Relaxed structures from a DFT study of an adatom of K on free-standing monolayer GaS

They can include metastable forms and reference structures, such as a clean host or a free molecule. Learned potentials proposed many of the starting structures, and made any amorphous part.

A slab (Ga72KS72, charge +1), relaxed in HSE06:
145
Lattice="21.5908 0 0 -10.7954 18.6982 0 0 0 21" pbc="T T F"
S 0.008 2.083 6.937
S 17.983 2.082 6.937
S -1.8 5.207 6.946
S 8.996 17.65 6.937
S -8.985 17.653 6.946
S 5.386 17.653 6.946
S 3.603 2.079 6.964
S 7.198 2.079 6.969
S 10.794 2.079 6.969
S 14.388 2.079 6.964
S 1.803 5.197 6.964
S 5.4 5.195 6.969
S 8.996 5.195 6.97
S 12.592 5.195 6.969
S 16.189 5.197 6.964
S -3.601 8.314 6.965
S 0.001 8.314 6.965
S 3.6 8.311 6.969
S 7.197 8.31 6.97
S 10.794 8.31 6.97
S 14.392 8.311 6.969
S -5.399 11.426 6.968
S -1.8 11.428 6.967
S 1.799 11.426 6.968
S 5.398 11.425 6.969
S 8.996 11.424 6.969
S 12.594 11.425 6.969
S -7.195 14.54 6.965
S -3.598 14.543 6.967
S -0.001 14.543 6.967
S 3.596 14.54 6.965
S 7.196 14.538 6.965
S 10.796 14.538 6.964
S -5.394 17.659 6.965
S -1.8 17.66 6.968
S 1.795 17.659 6.965
Ga 3.605 -0.001 8.019
Ga 7.2 0.001 8.032
Ga 10.792 0.001 8.032
Ga 14.386 -0.001 8.02
Ga -1.8 3.124 7.969
Ga 1.805 3.12 8.011
Ga 5.405 3.12 8.031
Ga 8.996 3.119 8.034
Ga 12.587 3.12 8.031
Ga 16.186 3.12 8.012
Ga -3.602 6.239 8.02
Ga 0.002 6.239 8.02
Ga 3.605 6.237 8.032
Ga 7.2 6.234 8.035
Ga 10.792 6.234 8.035
Ga 14.386 6.237 8.032
Ga 5.4 9.348 8.034
Ga 8.996 9.346 8.035
Ga 12.592 9.348 8.035
Ga -5.401 9.351 8.032
Ga -1.8 9.353 8.029
Ga 1.801 9.351 8.032
Ga -7.197 12.462 8.032
Ga -3.599 12.466 8.032
Ga -0.001 12.466 8.032
Ga 3.597 12.462 8.032
Ga 7.196 12.457 8.032
Ga 10.795 12.457 8.032
Ga -8.993 15.576 8.019
Ga -5.395 15.58 8.029
Ga -1.8 15.582 8.032
Ga 1.796 15.58 8.029
Ga 5.393 15.576 8.02
Ga 8.996 15.574 8.012
Ga -10.789 18.694 7.968
Ga 7.19 18.695 7.969
Ga -1.8 3.144 10.423
Ga -10.772 18.684 10.423
Ga 7.172 18.684 10.424
Ga 3.61 0.002 10.481
Ga 7.2 0.001 10.494
Ga 10.792 0.001 10.494
Ga 14.382 0.002 10.482
Ga 1.837 3.139 10.476
Ga 5.41 3.123 10.494
Ga 8.996 3.12 10.497
Ga 12.581 3.123 10.494
Ga 16.154 3.139 10.476
Ga 0.007 6.242 10.482
Ga 3.61 6.241 10.494
Ga 7.201 6.235 10.498
Ga 10.791 6.235 10.498
Ga 14.382 6.241 10.494
Ga 17.985 6.242 10.482
Ga 5.4 9.348 10.497
Ga 8.996 9.344 10.498
Ga 12.592 9.347 10.497
Ga -5.401 9.351 10.494
Ga -1.8 9.352 10.491
Ga 1.802 9.351 10.494
Ga -7.197 12.462 10.494
Ga -3.599 12.466 10.494
Ga -0.001 12.466 10.494
Ga 3.597 12.462 10.494
Ga 7.195 12.451 10.494
Ga 10.796 12.451 10.494
Ga 8.996 15.537 10.476
Ga -5.395 15.58 10.491
Ga -1.8 15.582 10.494
Ga 1.796 15.58 10.491
Ga 5.393 15.571 10.482
Ga 12.599 15.57 10.482
S -0.011 2.071 11.509
S 18.002 2.071 11.51
S -1.8 5.182 11.542
S -9.006 17.665 11.541
S 5.407 17.665 11.542
S 8.996 17.672 11.51
S 3.599 2.077 11.558
S 7.197 2.077 11.565
S 10.794 2.077 11.565
S 14.392 2.077 11.558
S 1.799 5.195 11.558
S 5.399 5.195 11.566
S 8.996 5.194 11.567
S 12.593 5.195 11.566
S 16.193 5.195 11.558
S -3.598 8.307 11.559
S -0.001 8.307 11.559
S 3.598 8.311 11.565
S 7.197 8.31 11.567
S 10.795 8.31 11.567
S 14.393 8.311 11.565
S -5.398 11.427 11.563
S -1.8 11.425 11.561
S 1.799 11.427 11.563
S 5.397 11.426 11.565
S 8.996 11.425 11.566
S 12.595 11.426 11.565
S -7.2 14.545 11.559
S -3.6 14.544 11.561
S 0.001 14.544 11.561
S 3.601 14.545 11.559
S 7.196 14.543 11.559
S 10.796 14.542 11.559
S -5.402 17.661 11.558
S -1.8 17.659 11.563
S 1.802 17.661 11.559
K 19.793 1.038 14.063

A slab (Ga72KS72, net moment 1 μB), relaxed in HSE06:
145
Lattice="21.5908 0 0 -10.7954 18.6982 0 0 0 21" pbc="T T F"
S -0.002 2.097 7.013
S 3.606 2.086 7.037
S 14.393 2.078 7.048
S 17.994 2.083 7.037
S -1.799 5.199 7.048
S -3.599 8.311 7.048
S 0.002 8.312 7.048
S 3.597 8.311 7.047
S -5.396 11.422 7.045
S 1.799 11.424 7.048
S 8.993 11.416 7.037
S 12.594 11.422 7.047
S -7.184 14.536 7.021
S -3.594 14.544 7.045
S -0.001 14.543 7.048
S 3.594 14.541 7.048
S 7.179 14.535 7.013
S 10.798 14.535 7.006
S -8.988 17.661 7.006
S -5.394 17.663 7.047
S 5.393 17.655 7.037
S 8.989 17.663 7.01
S 7.199 2.079 7.051
S 10.797 2.078 7.054
S 1.803 5.196 7.055
S 5.4 5.195 7.051
S 8.998 5.193 7.057
S 12.595 5.192 7.054
S 16.193 5.193 7.057
S 7.197 8.308 7.051
S 10.795 8.308 7.051
S 14.395 8.31 7.05
S -1.799 11.427 7.059
S 5.398 11.423 7.055
S -1.798 17.659 7.05
S 1.799 17.66 7.057
Ga 0.008 0.017 8.042
Ga -8.99 15.579 8.039
Ga 8.985 15.566 8.042
Ga 3.588 0.012 8.091
Ga 7.203 0.004 8.114
Ga 10.792 0.001 8.119
Ga 14.401 0.005 8.115
Ga 17.984 0.005 8.087
Ga -1.798 3.12 8.098
Ga 1.798 3.105 8.103
Ga 5.402 3.12 8.112
Ga 8.998 3.113 8.12
Ga 12.595 3.116 8.118
Ga 16.193 3.108 8.115
Ga -3.596 6.238 8.116
Ga -0.001 6.238 8.114
Ga 3.603 6.239 8.116
Ga 7.195 6.234 8.119
Ga 10.799 6.233 8.12
Ga 14.391 6.235 8.119
Ga -5.397 9.347 8.114
Ga -1.798 9.343 8.116
Ga 1.8 9.348 8.114
Ga 5.394 9.342 8.117
Ga 8.995 9.343 8.113
Ga 12.594 9.342 8.115
Ga -7.192 12.465 8.101
Ga -3.604 12.469 8.113
Ga 0.006 12.468 8.116
Ga 3.593 12.463 8.114
Ga 7.207 12.472 8.103
Ga 10.78 12.469 8.091
Ga -5.394 15.578 8.101
Ga -1.796 15.583 8.114
Ga 1.796 15.577 8.116
Ga 5.396 15.58 8.098
Ga 0.014 0.043 10.486
Ga 3.623 0.033 10.545
Ga 17.946 0.026 10.542
Ga 10.779 12.428 10.545
Ga 8.965 15.548 10.485
Ga -8.97 15.567 10.496
Ga 7.208 0.006 10.574
Ga 10.792 0.002 10.578
Ga 14.396 0.007 10.573
Ga -1.803 3.122 10.563
Ga 1.802 3.108 10.559
Ga 5.407 3.124 10.577
Ga 8.999 3.114 10.579
Ga 12.594 3.117 10.581
Ga 16.188 3.111 10.573
Ga -3.596 6.237 10.574
Ga -0.001 6.237 10.571
Ga 3.603 6.239 10.575
Ga 7.195 6.234 10.577
Ga 10.799 6.232 10.579
Ga 14.39 6.235 10.578
Ga -5.397 9.346 10.577
Ga -1.798 9.343 10.575
Ga 1.801 9.348 10.578
Ga 5.394 9.342 10.575
Ga 8.994 9.337 10.577
Ga 12.595 9.336 10.574
Ga -7.192 12.46 10.559
Ga -3.605 12.47 10.571
Ga 0.006 12.468 10.575
Ga 3.594 12.464 10.571
Ga 7.206 12.467 10.559
Ga -5.39 15.58 10.559
Ga -1.796 15.583 10.577
Ga 1.796 15.577 10.574
Ga 5.391 15.583 10.563
S -0.002 2.066 11.628
S 3.601 2.08 11.643
S 7.197 2.078 11.647
S 10.797 2.077 11.649
S 14.395 2.077 11.649
S 17.998 2.076 11.639
S -1.797 5.19 11.638
S 1.801 5.188 11.632
S 5.398 5.194 11.647
S 8.997 5.193 11.645
S 12.596 5.193 11.649
S 16.195 5.193 11.64
S -3.599 8.311 11.646
S 0.002 8.309 11.645
S 3.598 8.311 11.649
S 7.197 8.31 11.647
S 10.795 8.31 11.648
S 14.395 8.312 11.648
S -5.403 11.429 11.641
S -1.802 11.428 11.634
S 1.801 11.426 11.645
S 5.404 11.429 11.633
S 8.995 11.424 11.643
S 12.592 11.429 11.633
S -7.208 14.55 11.621
S -3.603 14.547 11.641
S -0.001 14.544 11.646
S 3.603 14.543 11.638
S 7.206 14.551 11.628
S 10.798 14.555 11.579
S -9.005 17.651 11.579
S -5.401 17.661 11.633
S -1.8 17.658 11.648
S 1.801 17.659 11.64
S 5.401 17.655 11.64
S 9.008 17.653 11.567
K 10.768 16.635 13.994

A slab (Ga72KS72, net moment 1 μB), relaxed in HSE06:
145
Lattice="21.5908 0 0 -10.7954 18.6982 0 0 0 21" pbc="T T F"
S 5.332 17.621 6.948
S 17.983 2.101 7.023
S 9.013 17.639 7.023
S 0 2.077 7.102
S 3.592 2.075 7.109
S 7.189 2.076 7.096
S 10.787 2.078 7.081
S 14.387 2.085 7.067
S -1.801 5.187 7.095
S 1.794 5.189 7.109
S 5.392 5.19 7.1
S 8.991 5.192 7.092
S 12.59 5.197 7.084
S 16.191 5.203 7.092
S -3.598 8.309 7.095
S -0.003 8.303 7.1
S 3.594 8.304 7.096
S 7.193 8.305 7.092
S 10.795 8.309 7.089
S 14.394 8.314 7.086
S -5.398 11.426 7.094
S -1.802 11.423 7.092
S 1.794 11.417 7.089
S 5.394 11.418 7.081
S 8.997 11.42 7.083
S 12.598 11.425 7.086
S -7.197 14.543 7.095
S -3.603 14.542 7.092
S -0.01 14.537 7.079
S 3.584 14.525 7.061
S 7.201 14.532 7.066
S 10.803 14.536 7.092
S -9.003 17.66 7.096
S -5.406 17.66 7.1
S -1.81 17.658 7.089
S 1.777 17.655 7.061
Ga 7.166 18.68 8.006
Ga 12.589 3.115 8.139
Ga 16.198 3.11 8.123
Ga 14.39 6.238 8.149
Ga 3.594 12.462 8.143
Ga 7.194 12.461 8.139
Ga 10.798 12.459 8.149
Ga 1.795 15.579 8.127
Ga 5.388 15.592 8.09
Ga 8.993 15.588 8.123
Ga -0.005 18.695 8.143
Ga 3.603 18.683 8.09
Ga 21.537 0.008 8.165
Ga 1.791 3.112 8.174
Ga 5.392 3.112 8.166
Ga 8.991 3.113 8.154
Ga 19.772 3.066 8.165
Ga -3.587 6.228 8.157
Ga -0.015 6.222 8.167
Ga 3.592 6.229 8.166
Ga 7.192 6.229 8.159
Ga 10.792 6.232 8.152
Ga -5.396 9.347 8.156
Ga -1.8 9.346 8.16
Ga 1.793 9.343 8.16
Ga 5.393 9.345 8.154
Ga 8.994 9.346 8.152
Ga 12.596 9.35 8.152
Ga -7.198 12.467 8.156
Ga -3.598 12.465 8.157
Ga -0.003 12.463 8.151
Ga -8.995 15.593 8.157
Ga -5.4 15.582 8.16
Ga -1.802 15.58 8.151
Ga -7.214 18.69 8.167
Ga -3.606 18.695 8.16
Ga 18.285 0.168 10.393
Ga 10.807 0 10.603
Ga 14.429 0.002 10.553
Ga 21.568 0.028 10.606
Ga 1.808 3.121 10.637
Ga 5.399 3.114 10.627
Ga 8.994 3.114 10.616
Ga 12.583 3.12 10.6
Ga 16.174 3.136 10.59
Ga 19.806 3.082 10.606
Ga -3.584 6.232 10.619
Ga -0.01 6.233 10.629
Ga 3.597 6.235 10.627
Ga 7.195 6.231 10.62
Ga 10.792 6.233 10.614
Ga 14.388 6.244 10.609
Ga -5.395 9.349 10.617
Ga 5.395 9.348 10.616
Ga 8.995 9.346 10.613
Ga 12.596 9.35 10.614
Ga -1.797 9.351 10.622
Ga 1.799 9.353 10.621
Ga -7.195 12.467 10.617
Ga -3.594 12.467 10.618
Ga 0.004 12.47 10.612
Ga 3.605 12.475 10.603
Ga 7.195 12.453 10.599
Ga 10.803 12.454 10.609
Ga -8.989 15.594 10.619
Ga -5.394 15.582 10.622
Ga -1.793 15.583 10.612
Ga 1.809 15.587 10.589
Ga 5.417 15.611 10.553
Ga 9.004 15.554 10.59
Ga -7.202 18.689 10.629
Ga -3.595 18.696 10.621
S 5.491 17.713 11.544
S 14.391 2.069 11.648
S 7.189 14.544 11.648
S 3.624 14.568 11.647
S 1.834 17.668 11.647
S 0.007 2.081 11.712
S 3.605 2.073 11.697
S 7.201 2.075 11.69
S 10.799 2.075 11.677
S 17.961 2.116 11.703
S -1.799 5.198 11.7
S 1.799 5.201 11.697
S 5.399 5.194 11.692
S 8.997 5.192 11.683
S 12.594 5.192 11.677
S 16.185 5.202 11.671
S -3.598 8.312 11.687
S 0.002 8.317 11.691
S 3.599 8.315 11.689
S 7.196 8.311 11.683
S 10.795 8.31 11.68
S 14.392 8.313 11.684
S -5.395 11.428 11.683
S -1.793 11.432 11.685
S 1.808 11.438 11.678
S 5.398 11.43 11.677
S 8.995 11.426 11.677
S 12.597 11.423 11.684
S -7.195 14.542 11.687
S -3.59 14.545 11.685
S 10.799 14.531 11.672
S 0.015 14.551 11.673
S 9.014 17.612 11.703
S -8.992 17.657 11.7
S -5.39 17.657 11.691
S -1.784 17.66 11.679
K 7.096 18.639 14.052

A slab (Ga72KS72, charge -1), relaxed in r2SCAN+rVV10:
145
Lattice="21.4627 0 0 -10.7314 18.5873 0 0 0 21" pbc="T T F"
S -8.815 17.482 7.03
S 0.003 2.082 7.169
S 3.58 2.055 7.21
S 7.159 2.066 7.199
S 10.735 2.066 7.213
S 14.312 2.062 7.243
S -1.79 5.169 7.196
S 1.785 5.173 7.228
S 5.363 5.162 7.21
S 8.944 5.165 7.21
S 12.523 5.162 7.221
S 16.102 5.162 7.243
S -3.572 8.251 7.228
S 0.003 8.256 7.231
S 3.578 8.264 7.211
S 7.153 8.263 7.213
S 10.731 8.261 7.21
S 14.311 8.259 7.213
S -5.349 11.344 7.198
S -1.779 11.352 7.214
S 1.793 11.357 7.216
S 5.364 11.358 7.211
S 8.943 11.363 7.21
S 12.523 11.356 7.2
S -7.127 14.428 7.197
S -3.557 14.446 7.201
S 0.011 14.453 7.213
S 3.583 14.457 7.23
S 7.144 14.455 7.227
S 10.742 14.461 7.211
S -5.326 17.546 7.197
S -1.767 17.549 7.198
S 8.931 17.545 7.169
S 1.799 17.556 7.227
S 5.357 17.553 7.193
S 17.883 2.068 7.276
Ga -10.575 18.498 8.218
Ga 17.941 -0.001 8.336
Ga -1.76 3.046 8.339
Ga 1.764 3.078 8.266
Ga 5.36 3.087 8.276
Ga 8.941 3.095 8.28
Ga 12.522 3.094 8.296
Ga 16.098 3.098 8.327
Ga -3.546 6.176 8.303
Ga -0.029 6.175 8.298
Ga 3.572 6.197 8.287
Ga 7.15 6.194 8.281
Ga 10.732 6.197 8.285
Ga 14.313 6.197 8.296
Ga -5.358 9.289 8.286
Ga -1.786 9.288 8.294
Ga 1.79 9.291 8.291
Ga 5.362 9.296 8.285
Ga 8.943 9.3 8.282
Ga 12.523 9.298 8.28
Ga -7.138 12.376 8.272
Ga -3.57 12.385 8.279
Ga 0.005 12.389 8.287
Ga 3.58 12.393 8.291
Ga 7.152 12.397 8.287
Ga 10.739 12.404 8.276
Ga -8.91 15.511 8.259
Ga -5.351 15.482 8.271
Ga -1.779 15.487 8.279
Ga 1.795 15.49 8.293
Ga 5.369 15.525 8.297
Ga 8.947 15.521 8.266
Ga -7.154 18.55 8.259
Ga -3.555 18.583 8.272
Ga 0.008 18.584 8.286
Ga 3.609 18.571 8.303
Ga 20.518 0.548 10.239
Ga 17.833 0.029 10.75
Ga 1.777 3.089 10.706
Ga 5.358 3.087 10.711
Ga 8.933 3.097 10.716
Ga 12.505 3.098 10.731
Ga -3.565 6.207 10.747
Ga -0.029 6.187 10.744
Ga 3.572 6.202 10.721
Ga 7.148 6.195 10.718
Ga 10.726 6.2 10.721
Ga 14.301 6.21 10.731
Ga -5.367 9.302 10.721
Ga -1.788 9.296 10.731
Ga 1.79 9.296 10.727
Ga 5.361 9.297 10.722
Ga 8.941 9.302 10.718
Ga 12.517 9.304 10.717
Ga -7.143 12.387 10.704
Ga -3.575 12.391 10.718
Ga 0.002 12.391 10.725
Ga 3.577 12.391 10.726
Ga 7.147 12.394 10.721
Ga 10.738 12.405 10.711
Ga -5.365 15.49 10.709
Ga -1.787 15.489 10.718
Ga 1.787 15.489 10.73
Ga 5.36 15.522 10.743
Ga 8.944 15.505 10.706
Ga -8.929 15.565 10.707
Ga -7.211 18.539 10.707
Ga -3.566 18.581 10.704
Ga -0.006 18.585 10.72
Ga 3.575 18.572 10.746
Ga 16.059 3.12 10.761
Ga 19.624 3.136 10.754
S 3.574 2.048 11.764
S 7.151 2.062 11.787
S 10.714 2.066 11.799
S 14.272 2.064 11.818
S 17.827 2.101 11.848
S 0 2.15 11.828
S 1.795 5.171 11.787
S 5.363 5.159 11.79
S 8.937 5.165 11.792
S 12.509 5.17 11.802
S 16.08 5.196 11.818
S -3.587 8.285 11.805
S 0.005 8.271 11.802
S 3.581 8.265 11.803
S 7.154 8.263 11.792
S 10.728 8.267 11.793
S 14.3 8.277 11.799
S -5.361 11.36 11.795
S -1.787 11.364 11.8
S 1.789 11.36 11.802
S 5.365 11.355 11.803
S 8.947 11.365 11.79
S 12.522 11.365 11.787
S -7.145 14.435 11.758
S 3.572 14.449 11.801
S 7.15 14.449 11.787
S -3.572 14.454 11.787
S -0.003 14.454 11.799
S 10.746 14.47 11.764
S -8.854 17.505 11.834
S 8.87 17.513 11.827
S -5.34 17.559 11.758
S -1.786 17.552 11.795
S 1.764 17.553 11.805
S -1.809 5.24 11.89
S 5.292 17.537 11.888
K -10.656 18.541 13.97

A slab (Ga72KS72, charge -1), relaxed in HSE06:
145
Lattice="21.5908 0 0 -10.7954 18.6982 0 0 0 21" pbc="T T F"
S -8.858 17.58 7.027
S 0.002 2.1 7.167
S 3.6 2.066 7.215
S 7.201 2.078 7.201
S 10.797 2.078 7.211
S 14.395 2.076 7.237
S -1.803 5.201 7.194
S 1.796 5.204 7.227
S 5.394 5.192 7.21
S 8.995 5.196 7.21
S 12.596 5.194 7.218
S 16.196 5.194 7.238
S -3.595 8.302 7.223
S 0.003 8.306 7.227
S 3.599 8.313 7.21
S 7.195 8.312 7.213
S 10.793 8.311 7.209
S 14.395 8.309 7.211
S -5.382 11.412 7.198
S -1.79 11.42 7.211
S 1.804 11.425 7.214
S 5.396 11.426 7.21
S 8.996 11.431 7.21
S 12.596 11.423 7.201
S -7.168 14.513 7.2
S -3.578 14.532 7.202
S 0.011 14.539 7.211
S 3.604 14.543 7.227
S 7.187 14.542 7.227
S 10.807 14.548 7.215
S -5.357 17.65 7.2
S 8.978 17.647 7.167
S -1.778 17.654 7.198
S 1.808 17.661 7.223
S 5.39 17.659 7.193
S 17.988 2.081 7.27
Ga -10.637 18.608 8.192
Ga 18.05 0.004 8.329
Ga 1.773 3.099 8.261
Ga 5.391 3.106 8.27
Ga 8.993 3.114 8.271
Ga 12.596 3.113 8.284
Ga 16.193 3.117 8.314
Ga 19.817 3.063 8.33
Ga -3.569 6.215 8.29
Ga -0.031 6.212 8.287
Ga 3.592 6.233 8.278
Ga 7.191 6.23 8.273
Ga 10.795 6.233 8.275
Ga 14.398 6.234 8.284
Ga -5.391 9.344 8.275
Ga -1.797 9.343 8.282
Ga 1.799 9.346 8.281
Ga 5.393 9.352 8.276
Ga 8.995 9.356 8.273
Ga 12.596 9.353 8.271
Ga -7.182 12.449 8.265
Ga -3.591 12.458 8.27
Ga 0.006 12.463 8.277
Ga 3.601 12.467 8.28
Ga 7.194 12.471 8.278
Ga 10.802 12.478 8.27
Ga -8.96 15.6 8.255
Ga -5.381 15.573 8.267
Ga -1.789 15.58 8.27
Ga 1.806 15.583 8.282
Ga 5.4 15.619 8.287
Ga 8.999 15.613 8.261
Ga -7.195 18.658 8.255
Ga -3.576 18.694 8.265
Ga 0.009 18.695 8.275
Ga 3.629 18.683 8.29
Ga 20.635 0.552 10.234
Ga 1.784 3.11 10.725
Ga 5.389 3.105 10.729
Ga 8.986 3.115 10.731
Ga 12.579 3.117 10.743
Ga 3.593 6.239 10.736
Ga 7.189 6.231 10.734
Ga 10.789 6.236 10.735
Ga 14.386 6.247 10.743
Ga -5.399 9.357 10.734
Ga -1.8 9.352 10.743
Ga 1.799 9.351 10.74
Ga 5.392 9.352 10.736
Ga 8.994 9.357 10.734
Ga 12.591 9.359 10.731
Ga -7.184 12.459 10.721
Ga -3.596 12.464 10.733
Ga 0.002 12.465 10.738
Ga 3.597 12.465 10.74
Ga 7.189 12.467 10.736
Ga 10.802 12.479 10.729
Ga -5.394 15.58 10.729
Ga -1.796 15.581 10.733
Ga 1.797 15.581 10.743
Ga 8.994 15.598 10.725
Ga -8.976 15.653 10.728
Ga -7.248 18.645 10.728
Ga -3.586 18.691 10.721
Ga -0.007 18.696 10.734
Ga 17.934 0.03 10.766
Ga 16.154 3.139 10.772
Ga 19.737 3.154 10.767
Ga -3.588 6.246 10.757
Ga -0.03 6.225 10.757
Ga 5.389 15.613 10.756
Ga 3.593 18.683 10.757
S 3.594 2.058 11.772
S 7.194 2.073 11.795
S 10.778 2.078 11.804
S 14.356 2.077 11.821
S -0.005 2.169 11.835
S 1.804 5.206 11.794
S 5.394 5.189 11.798
S 8.99 5.195 11.799
S 12.583 5.201 11.806
S 16.175 5.228 11.821
S -3.609 8.334 11.81
S 0.003 8.322 11.807
S 3.601 8.315 11.809
S 7.195 8.311 11.798
S 10.791 8.315 11.799
S 14.385 8.326 11.804
S -5.392 11.425 11.802
S -1.797 11.431 11.805
S 1.799 11.427 11.807
S 5.395 11.422 11.808
S 8.999 11.432 11.798
S 12.597 11.431 11.795
S -7.182 14.515 11.77
S -3.589 14.538 11.796
S -0.002 14.539 11.805
S 3.59 14.535 11.807
S 7.189 14.533 11.794
S 10.81 14.557 11.772
S 8.914 17.618 11.834
S -5.366 17.661 11.77
S -1.794 17.656 11.802
S 1.774 17.657 11.81
S 17.93 2.114 11.853
S -1.823 5.272 11.891
S -8.888 17.597 11.857
S 5.319 17.642 11.89
K -10.711 18.648 13.973

A slab (Ga72KS72, charge -2, net moment 1 μB), relaxed in r2SCAN+rVV10:
145
Lattice="21.4627 0 0 -10.7314 18.5873 0 0 0 21" pbc="T T F"
S -8.807 17.476 7.057
S 0.004 2.076 7.203
S 7.163 2.064 7.237
S -1.791 5.168 7.232
S 5.364 5.161 7.247
S 8.946 5.165 7.248
S 3.579 8.257 7.248
S 10.731 8.256 7.248
S -5.348 11.339 7.233
S 5.368 11.356 7.247
S 8.944 11.36 7.245
S 12.526 11.351 7.236
S -7.12 14.421 7.233
S -3.551 14.441 7.239
S 0.013 14.448 7.25
S -5.318 17.542 7.232
S -1.764 17.549 7.233
S 8.933 17.543 7.202
S 5.358 17.553 7.228
S 3.584 2.054 7.253
S 10.737 2.063 7.257
S 14.311 2.062 7.277
S 17.883 2.068 7.314
S 1.785 5.171 7.269
S 12.521 5.162 7.256
S 16.101 5.163 7.278
S -3.571 8.247 7.262
S 0.005 8.257 7.269
S 7.155 8.26 7.258
S 14.313 8.257 7.257
S -1.776 11.35 7.25
S 1.793 11.355 7.253
S 3.582 14.453 7.269
S 7.144 14.452 7.265
S 10.745 14.455 7.251
S 1.802 17.555 7.26
Ga 1.762 3.076 8.306
Ga 5.372 3.091 8.318
Ga 8.938 3.101 8.324
Ga 12.525 3.101 8.338
Ga -3.548 6.176 8.34
Ga -0.03 6.176 8.337
Ga 3.575 6.193 8.326
Ga 7.151 6.184 8.325
Ga 10.733 6.194 8.325
Ga 14.308 6.19 8.339
Ga -5.351 9.29 8.327
Ga -1.792 9.289 8.335
Ga 1.799 9.293 8.333
Ga 5.356 9.297 8.328
Ga 8.951 9.302 8.325
Ga 12.515 9.295 8.324
Ga -7.135 12.371 8.309
Ga -3.572 12.375 8.321
Ga 0.007 12.387 8.325
Ga 3.582 12.381 8.332
Ga 7.153 12.392 8.324
Ga 10.74 12.389 8.316
Ga -8.9 15.508 8.292
Ga -5.346 15.478 8.31
Ga -1.772 15.492 8.32
Ga 1.79 15.494 8.335
Ga 5.368 15.524 8.335
Ga 8.947 15.518 8.302
Ga -10.572 18.493 8.25
Ga -7.149 18.541 8.292
Ga -3.551 18.58 8.309
Ga 0.01 18.576 8.327
Ga 3.607 18.571 8.338
Ga -1.756 3.05 8.374
Ga 16.089 3.103 8.366
Ga 7.206 18.582 8.367
Ga 20.511 0.551 10.27
Ga 1.773 3.088 10.743
Ga -7.139 12.383 10.743
Ga 10.739 12.391 10.749
Ga -5.36 15.485 10.744
Ga 8.942 15.502 10.739
Ga -8.921 15.558 10.738
Ga -7.2 18.534 10.738
Ga -3.562 18.577 10.743
Ga 17.827 0.029 10.782
Ga 5.368 3.091 10.751
Ga 8.929 3.102 10.755
Ga 12.506 3.104 10.769
Ga 16.049 3.126 10.796
Ga 19.623 3.139 10.788
Ga -3.567 6.209 10.786
Ga -0.031 6.189 10.78
Ga 3.574 6.199 10.762
Ga 7.148 6.185 10.758
Ga 10.728 6.197 10.764
Ga 14.295 6.204 10.77
Ga -5.361 9.304 10.759
Ga -1.795 9.298 10.767
Ga 1.798 9.298 10.764
Ga 5.355 9.298 10.76
Ga 8.949 9.303 10.757
Ga 12.509 9.303 10.754
Ga -3.577 12.382 10.754
Ga 0.003 12.39 10.765
Ga 3.578 12.381 10.764
Ga 7.148 12.389 10.76
Ga -1.781 15.494 10.754
Ga 1.781 15.493 10.766
Ga 5.358 15.521 10.778
Ga -0.007 18.577 10.759
Ga 3.571 18.571 10.783
S 3.574 2.043 11.798
S 7.153 2.056 11.83
S 10.715 2.063 11.837
S 1.793 5.169 11.823
S 5.363 5.156 11.835
S 8.939 5.164 11.837
S 12.508 5.169 11.847
S -3.586 8.282 11.848
S 0.005 8.272 11.841
S 3.581 8.26 11.846
S 7.154 8.26 11.829
S 10.728 8.263 11.837
S 14.301 8.276 11.837
S -5.361 11.358 11.838
S -1.784 11.364 11.841
S 1.789 11.359 11.844
S 5.368 11.354 11.845
S 8.947 11.365 11.833
S 12.527 11.364 11.829
S -7.14 14.43 11.795
S 3.572 14.448 11.839
S 7.149 14.446 11.822
S -3.567 14.451 11.827
S -0.002 14.45 11.84
S 10.748 14.469 11.795
S -5.334 17.555 11.796
S -1.784 17.55 11.838
S 1.767 17.552 11.847
S 14.271 2.06 11.858
S 17.825 2.101 11.882
S -0.004 2.151 11.869
S -1.81 5.239 11.926
S 16.081 5.197 11.859
S -8.85 17.502 11.859
S 5.292 17.537 11.921
S 8.863 17.509 11.862
K -10.653 18.528 13.943
